Relaxed surfaces of Pa2PtAl3 (P63/mmc)

Miller indices refer to the conventional cell with roughly a = 5.6 Å, c = 8.4 Å. A slab's termination, or an adsorbate's site, needn't be the most stable one. Unless it was free, the lattice is the bulk crystal's, which may come from another functional.

A (0001) slab (24 Al, 16 Pa and 8 Pt atoms), relaxed in r2SCAN:
48
Lattice="5.6012 0 0 0 9.7016 0 0 0 32.1878" pbc="T T F"
Pt 0 0.1 8.084
Pa 0 3.026 8.496
Pa 2.801 8.264 8.47
Al 2.801 3.238 9.842
Al 1.407 5.647 9.757
Al 4.194 5.647 9.757
Al 0 8.04 9.854
Al 1.428 0.818 9.987
Al 4.173 0.818 9.987
Pa 0 3.277 11.12
Pa 2.801 8.042 11.097
Pt 2.801 4.862 11.915
Pt 0 9.676 11.987
Pa 0 6.465 12.63
Pa 2.801 1.622 12.684
Al 0 1.623 14.013
Al 1.393 4.047 13.998
Al 4.208 4.047 13.998
Al 2.801 6.479 14.003
Al 1.415 8.876 14.025
Al 4.187 8.876 14.025
Pa 2.801 1.621 15.375
Pa 0 6.462 15.352
Pt 2.801 4.852 16.086
Pt 0 9.7 16.102
Pa 0 3.23 16.813
Pa 2.801 8.09 16.836
Al 1.407 0.804 18.19
Al 4.194 0.804 18.19
Al 2.801 3.228 18.174
Al 1.386 5.676 18.163
Al 4.215 5.676 18.163
Al 0 8.074 18.184
Pa 0 3.229 19.504
Pa 2.801 8.087 19.558
Pt 2.801 4.877 20.201
Pt 0 9.69 20.272
Pa 2.801 1.574 21.068
Pa 0 6.511 21.091
Al 1.373 4.033 22.201
Al 4.228 4.033 22.201
Al 0 1.612 22.345
Al 2.801 6.513 22.334
Al 1.394 8.905 22.431
Al 4.208 8.905 22.431
Pa 2.801 1.825 23.692
Pa 0 6.288 23.718
Pt 2.801 4.751 24.104

A (20-21) slab (30 Al, 20 Pa and 10 Pt atoms), relaxed in r2SCAN with the first 20 atoms held:
60
Lattice="5.6012 0 0 2.8006 17.3786 0 0 0 26.5536" pbc="T T F"
Pa 5.601 6.411 11.225
Pt 2.801 2.652 11.817
Pa 2.801 16.272 12.408
Al 2.801 0.195 12.796
Al 4.209 8.888 12.783
Al 6.994 8.888 12.783
Pa 5.601 11.815 12.796
Pt 2.801 6.658 12.981
Pa 5.601 1.502 13.166
Al 1.392 4.428 13.18
Al 4.209 4.428 13.18
Al 2.801 13.121 13.166
Pa 5.601 14.423 13.554
Pt 2.801 10.664 14.146
Pa 5.601 6.906 14.737
Pa 2.801 2.448 15.125
Al 2.801 8.208 15.125
Al 4.209 16.901 15.112
Al 6.994 16.901 15.112
Pt 2.801 14.671 15.31
Pa 2.801 0.161 7.941
Al 5.601 1.438 8.172
Al 4.249 10.144 8.195
Al 6.953 10.144 8.195
Pa 2.801 13.098 8.285
Pa 2.801 2.764 8.517
Al 1.441 5.804 8.516
Al 4.161 5.804 8.516
Al 5.601 14.471 8.486
Pt 5.601 7.965 8.651
Pa 2.801 15.675 8.85
Pt 5.601 12.027 9.418
Pa 2.801 8.224 10.075
Pa 5.601 3.807 10.44
Al 1.391 0.885 10.483
Al 4.21 0.885 10.483
Al 5.601 9.625 10.562
Pt 5.601 16.054 10.667
Al 2.801 5.1 10.835
Pa 2.801 10.855 10.828
Al 4.2 13.814 10.845
Al 7.003 13.814 10.845
Al 5.601 3.693 15.39
Pa 5.601 9.521 15.465
Al 4.209 12.44 15.507
Al 6.994 12.44 15.507
Pa 2.801 5.108 15.895
Pt 5.601 1.299 16.54
Pa 5.601 15.032 17.099
Pt 5.601 5.323 17.319
Al 1.433 7.468 17.526
Al 4.168 7.468 17.526
Al 2.801 16.262 17.463
Pa 2.801 10.619 17.607
Pa 2.801 0.226 17.68
Al 1.355 3.164 17.761
Al 4.246 3.164 17.761
Al 5.601 12.008 17.957
Pa 2.801 13.248 18.046
Pt 5.601 9.5 18.175

A (10-10) slab (18 Al, 12 Pa and 6 Pt atoms), relaxed in r2SCAN:
36
Lattice="5.6012 0 0 0 8.3439 0 0 0 28.4537" pbc="T T F"
Al 2.801 6.258 7.812
Pa 0 4.959 7.864
Pa 0 7.557 7.864
Al 1.362 2.086 8.582
Al 4.239 2.086 8.582
Pt 2.801 0.052 9.355
Pt 2.801 4.12 9.355
Al 1.395 6.258 10.184
Al 4.206 6.258 10.184
Pa 0 0.746 11.026
Al 2.801 2.086 11.017
Pa 0 3.426 11.026
Pa 2.801 4.894 12.587
Al 0 6.258 12.6
Pa 2.801 7.622 12.587
Al 1.411 2.086 13.436
Al 4.19 2.086 13.436
Pt 0 0 14.227
Pt 0 4.172 14.227
Al 1.411 6.258 15.018
Al 4.19 6.258 15.018
Pa 2.801 0.722 15.867
Al 0 2.086 15.854
Pa 2.801 3.45 15.867
Pa 0 4.918 17.428
Al 2.801 6.258 17.437
Pa 0 7.598 17.428
Al 1.395 2.086 18.269
Al 4.206 2.086 18.269
Pt 2.801 4.223 19.098
Pt 2.801 8.292 19.098
Al 1.362 6.258 19.872
Al 4.239 6.258 19.872
Pa 0 0.787 20.59
Al 2.801 2.086 20.642
Pa 0 3.385 20.59

A (11-22) slab (30 Al, 20 Pa and 10 Pt atoms), relaxed in r2SCAN:
60
Lattice="9.7016 0 0 0 10.0496 0 0 0 27.1263" pbc="T T F"
Al 3.314 0.172 7.901
Pa 8.027 1.358 8.717
Pa 6.5 6.364 8.727
Al 0.766 9.376 8.84
Al 4.1 4.308 8.857
Al 8.883 4.369 8.871
Al 5.674 9.347 8.926
Pt 4.904 1.779 9.097
Pt 9.595 6.834 9.209
Pa 1.536 2.44 9.309
Pa 3.24 7.431 9.337
Al 6.485 3.642 10.075
Al 8.052 8.693 10.1
Pa 1.635 4.764 10.691
Pa 3.198 9.74 10.856
Pt 9.678 0.37 11.212
Pt 4.889 5.371 11.22
Al 4.008 2.873 11.259
Al 8.891 2.894 11.256
Al 0.828 7.919 11.294
Al 5.645 7.906 11.264
Pa 6.464 0.975 11.612
Pa 8.063 6.005 11.621
Al 1.62 2.108 12.382
Al 3.226 7.088 12.398
Pa 6.464 3.205 13.203
Pa 8.069 8.222 13.223
Al 4.036 1.3 13.547
Al 8.89 1.3 13.573
Pt 0 3.806 13.563
Al 0.811 6.311 13.554
Al 5.665 6.312 13.58
Pt 4.851 8.831 13.563
Pa 3.238 4.406 13.923
Pa 1.633 9.44 13.903
Al 6.476 0.524 14.728
Al 8.082 5.504 14.744
Pa 1.638 1.607 15.505
Pa 3.238 6.637 15.515
Al 8.874 9.743 15.833
Pt 4.812 2.241 15.906
Al 0.81 4.718 15.87
Al 5.694 4.739 15.867
Pt 0.024 7.242 15.914
Al 4.056 9.755 15.862
Pa 6.504 7.921 16.27
Pa 8.067 2.848 16.435
Al 1.65 8.969 17.027
Al 3.217 3.97 17.052
Pa 6.461 0.181 17.79
Pa 8.166 5.171 17.817
Pt 0.106 0.778 17.917
Pt 4.798 5.832 18.03
Al 4.027 8.314 18.2
Al 0.818 3.242 18.255
Al 5.602 3.303 18.269
Al 8.936 8.285 18.287
Pa 3.202 1.248 18.399
Pa 1.674 6.253 18.41
Al 6.387 7.44 19.225

A (10-13) slab (30 Al, 20 Pa and 10 Pt atoms), relaxed in r2SCAN with the first 19 atoms held:
60
Lattice="5.6012 0 0 2.8006 16.7747 0 0 0 27.3585" pbc="T T F"
Pa 2.801 0.31 11.542
Pa 2.801 11.526 11.599
Al 4.193 14.31 11.568
Al 7.009 14.31 11.568
Al 5.601 4.523 12.37
Pt 2.801 8.358 12.576
Al 5.601 12.194 12.781
Al 1.408 2.407 13.583
Al 4.193 2.407 13.583
Pa 2.801 5.191 13.553
Pa 2.801 16.407 13.609
Pt 5.601 14.642 13.782
Pa 5.601 7.318 14.011
Al 4.209 10.101 13.981
Al 6.994 10.101 13.981
Pa 2.801 12.877 13.955
Al 2.801 0.315 14.783
Pt 5.601 4.15 14.988
Al 2.801 7.985 15.194
Al 2.801 3.846 8.089
Pt 2.801 16.339 8.139
Pa 5.601 7.572 8.766
Al 4.192 10.758 8.874
Al 7.01 10.758 8.874
Pa 2.801 13.598 8.917
Al 1.359 1.77 9.088
Al 4.242 1.77 9.088
Pa 5.601 4.792 9.069
Pt 2.801 6.146 9.115
Pa 5.601 15.734 9.197
Al 2.801 8.645 9.943
Pt 5.601 12.609 10.029
Al 2.801 16.432 10.538
Pa 2.801 3.811 11.172
Al 1.374 6.632 11.237
Al 4.227 6.632 11.237
Pa 5.601 9.366 11.19
Pt 5.601 2.124 11.344
Pa 5.601 0.996 16.041
Al 4.199 14.97 15.964
Al 7.003 14.97 15.964
Pa 5.601 12.174 16.122
Pt 2.801 10.465 16.185
Al 1.427 5.883 16.327
Al 4.174 5.883 16.327
Pa 2.801 3.156 16.39
Pa 5.601 8.685 16.375
Al 2.801 12.884 17.355
Pt 5.601 16.687 17.54
Al 5.601 3.874 17.617
Pa 5.601 13.713 18.341
Al 4.176 10.642 18.421
Al 7.026 10.642 18.421
Pt 5.601 6.358 18.451
Pa 2.801 7.702 18.521
Pa 2.801 15.788 18.563
Al 1.398 1.786 18.726
Al 4.204 1.786 18.726
Pa 2.801 4.916 18.789
Al 5.601 8.649 19.483

A (10-14) slab (36 Al, 24 Pa and 12 Pt atoms), relaxed in r2SCAN:
72
Lattice="5.6012 0 0 0 21.1211 0 0 0 27.6294" pbc="T T F"
Al 0 20.419 7.943
Pa 0 15.264 8.581
Al 1.418 18.244 8.719
Al 4.183 18.244 8.719
Pa 2.801 3.3 9.097
Pa 2.801 20.978 9.091
Pt 0 1.498 9.175
Al 1.389 6.197 9.333
Al 4.212 6.197 9.333
Pt 0 12.093 9.339
Al 2.801 16.004 9.664
Pa 0 9.032 9.75
Al 0 3.907 10.263
Pa 2.801 11.035 10.261
Pt 2.801 7.878 10.713
Al 1.407 13.767 10.737
Al 4.194 13.767 10.737
Pa 0 16.5 10.859
Pt 2.801 18.291 11
Pa 0 20.053 10.986
Al 1.42 1.712 11.291
Al 4.181 1.712 11.291
Pa 2.801 4.459 11.478
Al 0 11.52 11.714
Pa 0 6.598 12.138
Al 2.801 20.611 12.227
Al 1.402 9.328 12.471
Al 4.199 9.328 12.471
Pa 2.801 12.054 12.844
Pt 0 3.281 12.853
Pt 0 13.893 12.946
Pa 2.801 15.624 12.95
Al 1.394 18.368 13.241
Al 4.207 18.368 13.241
Al 2.801 7.085 13.381
Pa 0 0.015 13.484
Pa 2.801 2.121 14.145
Al 0 16.173 14.248
Al 1.407 4.889 14.389
Al 4.194 4.889 14.389
Pa 0 7.633 14.68
Pt 2.801 9.365 14.684
Pa 0 11.203 14.785
Pt 2.801 19.976 14.777
Al 1.399 13.93 15.159
Al 4.202 13.93 15.159
Al 0 2.647 15.403
Pa 2.801 16.659 15.492
Al 2.801 11.738 15.915
Pa 0 18.799 16.151
Al 1.38 0.424 16.339
Al 4.221 0.424 16.339
Pa 2.801 3.204 16.644
Pt 0 4.967 16.629
Pa 2.801 6.758 16.771
Al 1.394 9.49 16.892
Al 4.208 9.49 16.892
Pt 0 15.379 16.917
Pa 0 12.223 17.368
Al 2.801 19.351 17.366
Pa 2.801 14.225 17.879
Al 0 7.253 17.965
Pt 2.801 11.165 18.291
Al 1.412 17.061 18.296
Al 4.189 17.061 18.296
Pt 2.801 0.638 18.454
Pa 0 2.28 18.539
Pa 0 19.958 18.533
Al 1.382 5.013 18.911
Al 4.219 5.013 18.911
Pa 2.801 7.994 19.049
Al 2.801 2.839 19.686

A (30-31) slab (42 Al, 28 Pa and 14 Pt atoms), relaxed in r2SCAN with the first 33 atoms held:
84
Lattice="5.6012 0 0 2.8006 25.4974 0 0 0 26.4733" pbc="T T F"
Al 1.392 1.28 11.317
Al 4.209 1.28 11.317
Al 2.801 5.53 11.313
Pa 5.601 6.862 11.58
Pt 5.601 24.575 11.718
Pa 2.801 16.79 11.857
Al 5.601 18.122 12.124
Al 4.193 22.372 12.12
Al 7.009 22.372 12.12
Pa 2.801 19.457 12.374
Pt 2.801 3.173 12.512
Pa 5.601 12.387 12.651
Al 1.392 9.471 12.905
Al 4.209 9.471 12.905
Al 2.801 13.722 12.9
Pa 5.601 15.053 13.167
Pt 2.801 7.269 13.306
Pa 2.801 24.982 13.444
Al 2.801 0.816 13.712
Al 1.392 5.066 13.707
Al 4.209 5.066 13.707
Pa 5.601 2.151 13.961
Pt 2.801 11.364 14.1
Pa 5.601 20.578 14.238
Al 4.209 17.663 14.492
Al 6.994 17.663 14.492
Al 2.801 21.913 14.487
Pa 5.601 23.245 14.755
Pt 2.801 15.46 14.893
Pa 5.601 7.676 15.032
Al 2.801 9.007 15.299
Al 4.209 13.258 15.295
Al 6.994 13.258 15.295
Pa 2.801 13.327 8.05
Al 1.349 10.323 8.241
Al 4.252 10.323 8.241
Al 5.601 14.628 8.213
Pt 5.601 3.963 8.392
Pa 2.801 15.882 8.49
Al 5.601 1.489 8.835
Pa 2.801 0.246 8.861
Al 1.434 6.045 8.851
Al 4.167 6.045 8.851
Pt 5.601 8.199 8.855
Pa 2.801 2.899 9.064
Pt 5.601 12.263 9.331
Pa 2.801 21.459 9.584
Al 4.159 18.57 9.725
Al 7.043 18.57 9.725
Al 5.601 22.791 9.726
Pa 2.801 24.069 9.987
Pt 5.601 16.443 10.124
Pa 2.801 8.538 10.262
Al 4.197 14.188 10.545
Al 7.005 14.188 10.545
Al 5.601 9.981 10.646
Pa 2.801 11.234 10.788
Pt 5.601 20.444 10.838
Pa 5.601 4.195 11.092
Pa 5.601 10.341 15.576
Pa 2.801 3.3 15.831
Pt 2.801 19.582 15.78
Al 5.601 4.562 15.972
Al 1.401 0.348 16.068
Al 4.2 0.348 16.068
Pa 2.801 5.984 16.338
Pt 2.801 23.591 16.491
Pa 5.601 15.961 16.638
Al 2.801 17.213 16.902
Al 4.242 21.462 16.888
Al 6.96 21.462 16.888
Pa 5.601 18.569 17.03
Pt 5.601 2.281 17.28
Pa 2.801 11.559 17.401
Al 5.601 12.902 17.637
Pt 5.601 6.374 17.744
Al 1.441 8.535 17.675
Al 4.16 8.535 17.675
Pa 2.801 14.198 17.753
Pa 5.601 24.154 18.121
Al 1.346 4.233 18.371
Al 4.255 4.233 18.371
Al 2.801 25.41 18.401
Pa 2.801 1.216 18.558

A (10-12) slab (48 Al, 32 Pa and 16 Pt atoms), relaxed in r2SCAN:
96
Lattice="5.6012 0 0 0 25.5923 0 0 0 28.2015" pbc="T T F"
Pa 2.801 4.509 7.932
Pa 0 2.544 8.066
Al 1.401 12.575 8.369
Al 4.2 12.575 8.369
Al 1.388 25.334 8.414
Al 4.213 25.334 8.414
Al 0 5.612 8.685
Al 0 18.419 8.947
Pa 2.801 22.193 8.923
Pa 2.801 9.705 8.957
Pt 2.801 1.794 9.218
Pt 0 8.048 9.54
Pt 0 20.865 9.527
Pt 2.801 14.359 9.614
Pa 2.801 19.529 9.729
Pa 2.801 6.496 9.772
Al 0 10.685 9.886
Al 0 23.468 9.883
Al 1.447 16.543 10.297
Al 4.154 16.543 10.297
Al 1.395 3.767 10.469
Al 4.206 3.767 10.469
Pa 0 1 10.909
Pa 2.801 11.557 10.918
Pa 0 13.793 10.93
Pa 2.801 24.393 10.945
Al 1.42 8.915 11.517
Al 4.182 8.915 11.517
Al 1.422 21.73 11.529
Al 4.179 21.73 11.529
Al 2.801 1.864 11.964
Pa 0 6.187 11.998
Pa 0 18.945 11.988
Al 2.801 14.722 12.084
Pt 2.801 4.458 12.546
Pt 2.801 17.303 12.463
Pt 0 23.688 12.539
Pt 0 10.873 12.564
Pa 0 2.778 13.045
Al 2.801 7.052 13.038
Pa 0 15.569 12.983
Al 2.801 19.856 12.999
Al 1.411 0.06 13.558
Al 4.19 0.06 13.558
Al 1.391 12.872 13.587
Al 4.21 12.872 13.587
Pa 0 7.936 14.085
Pa 2.801 10.163 14.135
Pa 0 20.719 14.067
Pa 2.801 22.946 14.117
Al 1.39 5.229 14.643
Al 4.211 5.229 14.643
Al 1.409 18.01 14.615
Al 4.192 18.01 14.615
Pa 2.801 2.511 15.156
Al 0 11.025 15.202
Pa 2.801 15.312 15.219
Al 0 23.83 15.163
Pt 2.801 20.008 15.638
Pt 0 0.831 15.655
Pt 2.801 7.194 15.663
Pt 0 13.578 15.738
Al 0 16.16 16.117
Al 0 3.426 16.238
Pa 2.801 11.937 16.213
Pa 2.801 24.694 16.203
Al 1.379 9.152 16.672
Al 4.222 9.152 16.672
Al 1.381 21.966 16.685
Al 4.22 21.966 16.685
Pa 2.801 4.289 17.292
Pa 0 6.489 17.256
Pa 2.801 17.089 17.271
Pa 0 19.324 17.284
Al 1.406 1.522 17.733
Al 4.195 1.522 17.733
Al 1.353 14.339 17.905
Al 4.248 14.339 17.905
Al 2.801 7.414 18.319
Al 2.801 20.197 18.315
Pa 0 24.386 18.43
Pa 0 11.353 18.472
Pt 0 16.523 18.587
Pt 2.801 10.017 18.675
Pt 2.801 22.834 18.662
Pt 0 3.495 18.984
Pa 0 21.176 19.245
Pa 0 8.689 19.279
Al 2.801 12.462 19.254
Al 2.801 25.269 19.517
Al 1.412 5.547 19.788
Al 4.189 5.547 19.788
Al 1.399 18.307 19.832
Al 4.202 18.307 19.832
Pa 2.801 2.745 20.136
Pa 0 0.78 20.269

A (11-22) slab (30 Al, 20 Pa and 10 Pt atoms), relaxed in r2SCAN with the first 22 atoms held:
60
Lattice="9.7016 0 0 0 10.0496 0 0 0 26.3694" pbc="T T F"
Pt 0 0.342 11.238
Al 4.038 2.85 11.244
Al 8.889 2.859 11.231
Pt 4.851 5.367 11.238
Al 0.813 7.875 11.244
Al 5.664 7.884 11.231
Pa 6.468 0.946 11.644
Pa 8.085 5.971 11.644
Al 1.626 2.074 12.401
Al 3.225 7.099 12.401
Pa 6.468 3.202 13.157
Pa 8.085 8.226 13.157
Al 4.038 1.298 13.557
Al 8.889 1.289 13.57
Pt 0 3.806 13.563
Al 0.813 6.323 13.557
Al 5.664 6.314 13.57
Pt 4.851 8.831 13.563
Pa 3.234 4.41 13.969
Pa 1.617 9.435 13.969
Al 6.477 0.513 14.726
Al 8.075 5.538 14.726
Al 3.349 0.209 7.9
Al 1.502 5.234 7.9
Pa 8.016 1.343 8.682
Pa 6.537 6.368 8.682
Al 4.071 4.37 8.828
Al 0.78 9.395 8.828
Al 8.862 4.335 8.92
Al 5.69 9.36 8.92
Pt 4.931 1.81 9.075
Pt 9.622 6.834 9.075
Pa 1.565 2.436 9.321
Pa 3.285 7.461 9.321
Al 6.476 3.65 10.067
Al 8.077 8.675 10.067
Pa 1.655 4.718 10.857
Pa 3.195 9.743 10.857
Pa 1.631 1.624 15.521
Pa 3.22 6.649 15.521
Al 5.703 4.724 15.837
Al 8.849 9.748 15.837
Pt 4.814 2.238 15.907
Al 0.787 4.724 15.869
Pt 0.037 7.263 15.907
Al 4.064 9.748 15.869
Pa 8.067 2.868 16.439
Pa 6.485 7.893 16.439
Al 3.191 3.966 17.059
Al 1.66 8.991 17.059
Pa 6.431 0.183 17.786
Pa 8.121 5.208 17.786
Pt 0.113 0.827 17.922
Pt 4.737 5.852 17.922
Al 0.794 3.279 18.283
Al 5.588 3.336 18.26
Al 4.057 8.304 18.283
Al 8.964 8.361 18.26
Pa 3.21 1.251 18.391
Pa 1.641 6.276 18.391

A (20-25) slab (48 Al, 32 Pa and 16 Pt atoms), relaxed in r2SCAN with the first 37 atoms held:
96
Lattice="5.6012 0 0 2.8006 29.4404 0 0 0 26.7492" pbc="T T F"
Pt 5.601 19.817 11.328
Pa 2.801 18.072 11.645
Al 2.801 0.576 11.906
Pa 2.801 10.379 11.874
Al 4.209 15.308 11.899
Al 6.994 15.308 11.899
Pt 2.801 26.178 12.016
Al 1.408 7.607 12.133
Al 4.193 7.607 12.133
Al 5.601 22.339 12.125
Pa 5.601 12.536 12.157
Pa 5.601 4.843 12.386
Pt 2.801 3.098 12.703
Pa 5.601 1.354 13.02
Pa 2.801 23.101 13.249
Al 2.801 13.298 13.281
Al 4.209 28.03 13.273
Al 6.994 28.03 13.273
Pt 5.601 9.459 13.391
Al 2.801 5.62 13.5
Al 4.193 20.329 13.508
Al 7.009 20.329 13.508
Pa 5.601 25.258 13.532
Pa 5.601 17.565 13.761
Pt 2.801 15.82 14.078
Pa 5.601 14.076 14.395
Pa 5.601 6.383 14.624
Al 1.408 11.311 14.648
Al 4.193 11.311 14.648
Al 2.801 26.02 14.656
Pt 5.601 22.181 14.765
Al 1.392 3.611 14.883
Al 4.209 3.611 14.883
Pa 2.801 8.54 14.907
Al 2.801 18.342 14.875
Pa 2.801 0.847 15.136
Pt 2.801 28.542 15.453
Al 2.801 21.314 7.916
Pa 5.601 1.639 8.063
Pa 2.801 3.61 8.14
Al 4.193 28.258 8.106
Al 7.009 28.258 8.106
Pa 5.601 25.082 8.281
Pt 2.801 23.695 8.744
Pa 5.601 22.344 8.794
Al 5.601 4.638 8.996
Pt 2.801 0.77 9.134
Al 4.211 19.415 9.159
Al 6.991 19.415 9.159
Al 1.387 11.6 9.43
Al 4.215 11.6 9.43
Pa 5.601 14.366 9.365
Al 2.801 26.246 9.365
Pa 2.801 16.403 9.464
Pa 2.801 8.758 9.7
Pt 5.601 6.98 10.089
Pa 2.801 5.405 10.159
Al 5.601 17.299 10.418
Pt 2.801 13.509 10.504
Pa 5.601 27.062 10.535
Al 1.394 2.606 10.579
Al 4.208 2.606 10.579
Al 5.601 9.561 10.75
Pa 2.801 29.232 10.72
Al 4.226 24.346 10.822
Al 6.976 24.346 10.822
Pa 2.801 21.552 11.007
Pa 5.601 26.836 15.789
Pa 5.601 19.13 16.035
Al 4.177 24.017 15.959
Al 7.026 24.017 15.959
Al 5.601 1.598 16.086
Al 5.601 9.37 16.053
Pa 2.801 21.309 16.226
Pt 2.801 5.438 16.276
Al 4.152 16.312 16.339
Al 7.05 16.312 16.339
Pa 2.801 13.275 16.638
Pt 5.601 11.933 16.706
Pa 2.801 10.52 17.162
Al 1.381 7.355 17.311
Al 4.22 7.355 17.311
Pt 2.801 18.43 17.329
Pa 2.801 2.394 17.363
Al 5.601 22.119 17.438
Pa 5.601 4.523 17.47
Al 5.601 14.326 17.487
Al 4.159 29.044 17.693
Al 7.043 29.044 17.693
Pt 5.601 24.687 18.032
Pa 2.801 26.052 17.952
Pt 5.601 1.86 18.474
Pa 2.801 23.321 18.497
Al 4.196 20.133 18.684
Al 7.007 20.133 18.684
Al 5.601 27.06 18.863

A (30-32) slab (42 Al, 28 Pa and 14 Pt atoms), relaxed in r2SCAN with the first 26 atoms held:
84
Lattice="5.6012 0 0 0 26.846 0 0 0 26.0578" pbc="T T F"
Al 2.801 12.45 11.515
Al 0 16.917 11.532
Pa 0 13.713 12.014
Pa 2.801 18.187 12.014
Pt 2.801 9.917 12.277
Al 1.408 21.101 12.281
Al 4.193 21.101 12.281
Pt 0 23.34 12.277
Al 1.408 25.579 12.273
Al 4.193 25.579 12.273
Pa 2.801 1.647 12.54
Pa 0 6.121 12.54
Al 0 2.917 13.023
Al 2.801 7.384 13.04
Pa 2.801 4.18 13.522
Pa 0 8.654 13.522
Pt 0 0.384 13.785
Al 1.392 11.568 13.789
Al 4.209 11.568 13.789
Pt 2.801 13.807 13.785
Al 1.392 16.046 13.781
Al 4.209 16.046 13.781
Pa 0 18.96 14.048
Pa 2.801 23.434 14.048
Al 2.801 20.23 14.53
Al 0 24.697 14.547
Al 1.443 0.407 7.824
Al 4.158 0.407 7.824
Al 1.395 22.942 7.761
Al 4.206 22.942 7.761
Pa 0 3.331 8.149
Pt 2.801 25.07 8.086
Pa 2.801 7.771 8.198
Al 2.801 4.672 8.479
Al 0 9.024 8.544
Pa 0 5.84 8.951
Pa 2.801 10.311 9.005
Pt 2.801 2.166 9.196
Al 1.44 13.325 9.259
Al 4.161 13.325 9.259
Al 1.357 17.693 9.293
Al 4.244 17.693 9.293
Pt 0 15.465 9.528
Pa 0 25.139 9.523
Pa 2.801 20.654 9.584
Al 0 21.948 9.995
Al 2.801 26.51 10.138
Pa 0 0.853 10.514
Pa 2.801 23.167 10.508
Pt 0 19.432 10.722
Al 1.4 3.806 10.771
Al 4.201 3.806 10.771
Pt 2.801 6.054 10.786
Al 1.393 8.27 10.796
Al 4.208 8.27 10.796
Pa 0 11.18 11.014
Pa 2.801 15.619 11.028
Pa 2.801 25.984 15.005
Pa 0 21.537 15.051
Al 1.409 2.041 15.295
Al 4.192 2.041 15.295
Pt 0 4.27 15.265
Al 1.414 6.5 15.254
Al 4.187 6.5 15.254
Pt 2.801 17.694 15.359
Pa 2.801 9.523 15.631
Pa 0 13.981 15.592
Al 2.801 15.177 16.066
Al 0 10.754 16.161
Pa 2.801 12.078 16.407
Pa 0 16.491 16.416
Pt 0 8.202 16.601
Pt 2.801 21.638 16.555
Al 1.431 19.424 16.773
Al 4.17 19.424 16.773
Al 1.371 23.767 16.884
Al 4.23 23.767 16.884
Pa 2.801 4.534 17.121
Pa 0 0.069 17.239
Al 0 5.758 17.564
Al 2.801 1.425 17.699
Pt 2.801 25.746 17.701
Pa 2.801 7.082 17.804
Pa 0 2.661 17.878

A (30-32) slab (42 Al, 28 Pa and 14 Pt atoms), relaxed in r2SCAN with the first 28 atoms held:
84
Lattice="5.6012 0 0 0 26.846 0 0 0 25.7948" pbc="T T F"
Pa 0 11.18 11.033
Pa 2.801 15.654 11.033
Al 2.801 12.45 11.515
Al 0 16.917 11.532
Pa 0 13.713 12.014
Pa 2.801 18.187 12.014
Pt 2.801 9.917 12.277
Al 1.408 21.101 12.281
Al 4.193 21.101 12.281
Pt 0 23.34 12.277
Al 1.408 25.579 12.273
Al 4.193 25.579 12.273
Pa 2.801 1.647 12.54
Pa 0 6.121 12.54
Al 0 2.917 13.023
Al 2.801 7.384 13.04
Pa 2.801 4.18 13.522
Pa 0 8.654 13.522
Pt 0 0.384 13.785
Al 1.392 11.568 13.789
Al 4.209 11.568 13.789
Pt 2.801 13.807 13.785
Al 1.392 16.046 13.781
Al 4.209 16.046 13.781
Pa 0 18.96 14.048
Pa 2.801 23.434 14.048
Al 2.801 20.23 14.53
Al 0 24.697 14.547
Al 1.444 0.401 7.822
Al 4.157 0.401 7.822
Al 1.395 22.941 7.76
Al 4.206 22.941 7.76
Pt 2.801 25.068 8.085
Pa 0 3.322 8.155
Pa 2.801 7.689 8.166
Pt 0 11.431 8.342
Al 0 8.914 8.357
Al 2.801 4.639 8.498
Pa 2.801 10.267 8.832
Pa 0 5.831 8.967
Pt 2.801 2.151 9.201
Al 1.433 13.401 9.18
Al 4.168 13.401 9.18
Al 1.36 17.725 9.283
Al 4.241 17.725 9.283
Pt 0 15.519 9.512
Pa 0 25.135 9.521
Pa 2.801 20.658 9.582
Al 0 21.952 9.997
Al 2.801 26.503 10.14
Pa 0 0.848 10.511
Pa 2.801 23.169 10.511
Pt 0 19.442 10.725
Al 1.396 3.796 10.775
Al 4.205 3.796 10.775
Pt 2.801 6.045 10.798
Al 1.394 8.273 10.766
Al 4.208 8.273 10.766
Pa 0 21.523 15.04
Pa 2.801 25.969 15.059
Al 1.409 2.036 15.265
Al 4.192 2.036 15.265
Pt 0 4.255 15.277
Al 1.41 6.487 15.259
Al 4.191 6.487 15.259
Pt 2.801 17.697 15.365
Pa 2.801 9.517 15.629
Pa 0 13.98 15.595
Al 2.801 15.178 16.066
Al 0 10.742 16.169
Pa 2.801 12.073 16.403
Pa 0 16.494 16.415
Pt 2.801 21.673 16.541
Pt 0 8.184 16.608
Al 1.435 19.44 16.774
Al 4.166 19.44 16.774
Al 1.363 23.818 16.81
Al 4.239 23.818 16.81
Pa 0 0.009 17.066
Pa 2.801 4.513 17.134
Al 2.801 1.312 17.526
Al 0 5.717 17.578
Pa 0 2.565 17.849
Pa 2.801 7.055 17.813

A (10-10) slab with Al2Pa4 beyond the crystal's formula (26 Al, 20 Pa and 8 Pt atoms), relaxed in r2SCAN:
54
Lattice="5.6012 0 0 0 16.6878 0 0 0 26.8185" pbc="T T F"
Al 0 2.098 7.849
Pa 2.801 0.791 7.986
Pa 2.801 3.413 7.994
Al 2.801 14.627 9.314
Pa 0 4.953 9.401
Al 2.801 6.234 9.356
Pa 0 13.269 9.42
Pa 0 15.904 9.355
Pa 0 7.591 9.465
Al 1.353 10.426 10.142
Al 4.248 10.426 10.142
Al 1.38 2.096 10.273
Al 4.221 2.096 10.273
Pt 2.801 8.379 10.877
Pt 2.801 12.476 10.862
Pt 2.801 0.025 11.026
Pt 2.801 4.159 11.054
Al 1.393 14.596 11.738
Al 4.208 14.596 11.738
Al 1.399 6.268 11.795
Al 4.203 6.268 11.795
Pa 0 9.068 12.597
Al 2.801 10.419 12.562
Pa 0 11.768 12.601
Pa 0 0.74 12.669
Al 2.801 2.094 12.679
Pa 0 3.458 12.668
Al 0 14.594 14.139
Pa 2.801 15.948 14.149
Pa 2.801 4.92 14.217
Pa 2.801 7.62 14.222
Pa 2.801 13.23 14.15
Al 0 6.269 14.257
Al 1.402 10.42 15.023
Al 4.199 10.42 15.023
Al 1.407 2.092 15.08
Al 4.194 2.092 15.08
Pt 0 12.529 15.765
Pt 0 16.663 15.793
Pt 0 8.309 15.942
Pt 0 4.212 15.957
Al 1.42 14.592 16.546
Al 4.181 14.592 16.546
Al 1.447 6.262 16.676
Al 4.154 6.262 16.676
Pa 2.801 3.419 17.399
Pa 2.801 9.097 17.353
Pa 2.801 11.735 17.417
Pa 2.801 0.784 17.463
Al 0 2.061 17.504
Al 0 10.453 17.463
Pa 0 13.275 18.825
Pa 0 15.896 18.833
Al 2.801 14.59 18.969
